Relaxed structures: Ag2ZnIn2S5

Films of Ag2ZnIn2S5 with (010) faces were cut to different thicknesses. Each has the bulk's composition, and bare surfaces. Indices refer to the conventional cell of the ordered crystal (Cm). The in-plane lattice was held at the bulk's, and all atoms relaxed.

The (010) surface of Ag2ZnIn2S5 (Cm), 4.0 Å film, relaxed in r2SCAN (VASP):
20
Lattice="20.1416 -0.0106 0 -0.0048 5.843 0 0 0 14.9849" pbc="T T F"
S 7.918 1.684 6.089
S 20.011 1.751 6.344
S 3.709 1.631 6.365
S 16.101 1.743 6.398
S 12.024 1.466 6.471
Ag 5.853 2.723 7.042
Ag 9.936 2.745 7.105
Zn 1.795 2.606 7.152
In 13.995 2.581 7.272
In 18.106 2.811 7.377
In 8.033 5.738 7.608
In 3.922 5.508 7.713
Zn 11.863 5.523 7.833
Ag 15.922 5.64 7.943
Ag 20.004 5.661 7.88
S 1.951 4.393 8.514
S 13.777 4.547 8.62
S 6.028 4.67 8.587
S 9.938 4.677 8.641
S 17.987 4.6 8.896

The (010) surface of Ag2ZnIn2S5 (Cm), 4.0 Å film, relaxed in PBEsol (VASP):
20
Lattice="19.9985 0 0 -0.0017 5.7504 0 0 0 14.9849" pbc="T T F"
S 7.83 1.731 6.232
S 16.006 1.715 6.278
S 19.893 1.707 6.255
S 3.723 1.589 6.361
S 11.901 1.443 6.491
Zn 1.788 2.539 7.126
Ag 5.732 2.74 7.136
Ag 9.886 2.706 7.175
In 13.925 2.494 7.262
In 17.998 2.788 7.278
In 3.925 5.369 7.723
In 7.998 5.664 7.707
Ag 15.73 5.616 7.849
Ag 19.884 5.582 7.81
Zn 11.787 5.415 7.859
S 1.901 4.318 8.494
S 13.721 4.465 8.624
S 6.006 4.59 8.707
S 9.893 4.582 8.73
S 17.828 4.606 8.753

The (010) surface of Ag2ZnIn2S5 (Cm), 6.0 Å film, relaxed in r2SCAN (VASP):
30
Lattice="20.1416 -0.0106 0 -0.0048 5.843 0 0 0 16.9698" pbc="T T F"
S 0.001 1.647 6.202
S 16.1 1.614 6.193
S 7.923 1.206 6.268
S 12.059 1.34 6.411
S 3.656 1.376 6.397
In 13.948 2.651 6.828
In 18.157 2.772 6.791
Ag 5.915 2.473 6.92
Zn 1.953 2.66 6.981
Ag 9.48 2.851 7.005
In 3.961 0.094 8.485
In 7.936 0.176 8.485
Zn 11.699 0.444 8.485
Ag 15.99 0.385 8.485
Ag 0.04 0.459 8.485
S 1.828 4.378 8.485
S 5.898 4.449 8.485
S 14.034 4.48 8.485
S 18.045 4.556 8.485
S 10.11 4.662 8.485
Zn 1.953 2.66 9.989
Ag 9.48 2.851 9.965
Ag 5.915 2.473 10.05
In 13.948 2.651 10.141
In 18.157 2.772 10.178
S 12.059 1.34 10.559
S 3.656 1.376 10.573
S 7.923 1.206 10.702
S 0.001 1.647 10.768
S 16.1 1.614 10.777

The (010) surface of Ag2ZnIn2S5 (Cm), 6.0 Å film, relaxed in PBEsol (VASP):
30
Lattice="19.9985 0 0 -0.0017 5.7504 0 0 0 16.9698" pbc="T T F"
S 0.005 1.611 6.224
S 15.971 1.578 6.209
S 7.862 1.267 6.3
S 11.894 1.34 6.441
S 3.636 1.393 6.384
In 18.018 2.746 6.83
Ag 5.834 2.428 6.946
In 13.827 2.621 6.862
Ag 9.725 2.605 6.984
Zn 1.929 2.651 7.008
In 3.946 0.135 8.485
In 7.881 0.188 8.485
Zn 11.66 0.284 8.485
Ag 15.82 0.435 8.485
Ag 19.976 0.499 8.485
S 1.786 4.381 8.485
S 5.861 4.37 8.485
S 9.994 4.507 8.485
S 13.849 4.517 8.485
S 17.879 4.571 8.485
Ag 5.834 2.428 10.024
Ag 9.725 2.605 9.985
Zn 1.929 2.651 9.962
In 13.827 2.621 10.108
In 18.018 2.746 10.139
S 11.894 1.34 10.529
S 3.636 1.393 10.586
S 7.862 1.267 10.67
S 0.005 1.611 10.746
S 15.971 1.578 10.761

The (010) surface of Ag2ZnIn2S5 (Cm), 7.9 Å film, relaxed in r2SCAN (VASP):
40
Lattice="20.1416 -0.0106 0 -0.0048 5.843 0 0 0 18.9546" pbc="T T F"
S 7.978 1.549 6.097
S 20.062 1.635 6.208
S 3.633 1.53 6.253
S 16.105 1.577 6.3
S 12.1 1.291 6.516
Ag 5.849 2.553 6.791
Zn 1.805 2.607 7.018
Ag 10.013 2.634 6.998
In 14.038 2.484 7.198
In 18.133 2.616 7.204
In 7.983 0.188 8.046
In 3.874 0.042 8.136
Ag 20.048 0.156 8.324
Zn 11.83 0.075 8.441
S 5.93 4.552 8.372
Ag 15.877 0.149 8.471
S 1.901 4.336 8.506
S 9.957 4.597 8.529
S 13.824 4.427 8.675
S 17.962 4.484 8.702
S 3.756 1.511 10.28
S 7.894 1.568 10.252
S 11.974 1.409 10.449
S 20.03 1.67 10.425
Zn 1.757 3.001 10.513
Ag 5.803 3.076 10.484
S 16.003 1.626 10.583
Ag 9.975 3.083 10.63
In 13.943 2.959 10.819
In 18.051 3.104 10.909
In 3.965 5.411 11.756
In 8.06 5.543 11.751
Zn 11.873 5.523 11.936
Ag 20.081 5.55 11.957
Ag 15.917 5.469 12.163
S 2.026 4.218 12.439
S 13.701 4.446 12.701
S 6.032 4.504 12.655
S 9.988 4.562 12.746
S 18.046 4.465 12.857

The (010) surface of Ag2ZnIn2S5 (Cm), 7.9 Å film, relaxed in PBEsol (VASP):
40
Lattice="19.9985 0 0 -0.0017 5.7504 0 0 0 18.9546" pbc="T T F"
S 7.93 1.575 6.123
S 3.63 1.534 6.242
S 19.941 1.581 6.196
S 16.004 1.506 6.307
S 12.001 1.279 6.533
Ag 5.803 2.504 6.816
Zn 1.79 2.578 7.02
Ag 9.969 2.57 7.03
In 13.963 2.419 7.257
In 18.021 2.526 7.251
In 3.849 0.062 8.141
In 7.92 0.208 8.07
Ag 19.863 0.199 8.317
S 5.891 4.454 8.385
Zn 11.736 0.093 8.47
Ag 15.757 0.165 8.466
S 1.847 4.306 8.5
S 9.883 4.503 8.543
S 13.737 4.4 8.686
S 17.832 4.447 8.685
S 3.739 1.524 10.269
S 7.833 1.572 10.269
S 19.884 1.628 10.411
S 11.847 1.43 10.455
Zn 1.736 2.968 10.485
Ag 5.757 3.041 10.489
S 15.891 1.579 10.569
Ag 9.863 3.075 10.637
In 13.848 2.937 10.814
In 17.918 3.083 10.884
In 3.963 5.294 11.697
In 8.021 5.402 11.704
Ag 19.967 5.445 11.925
Zn 11.789 5.453 11.935
Ag 15.802 5.38 12.139
S 2.001 4.155 12.421
S 6.004 4.381 12.648
S 13.628 4.409 12.713
S 17.928 4.45 12.831
S 9.941 4.456 12.759
